Relaxed crystal structures

TiNbPS (P3m1), relaxed in r2SCAN:
{"group": "P3m1", "cell": {"a": 3.3, "c": 6.569}, "sites": [["Nb", "1a", 0, 0, 0], ["Ti", "1a", 0, 0, 0.496], ["P", "1b", "1/3", "2/3", 0.249], ["S", "1b", "1/3", "2/3", 0.7425]]}
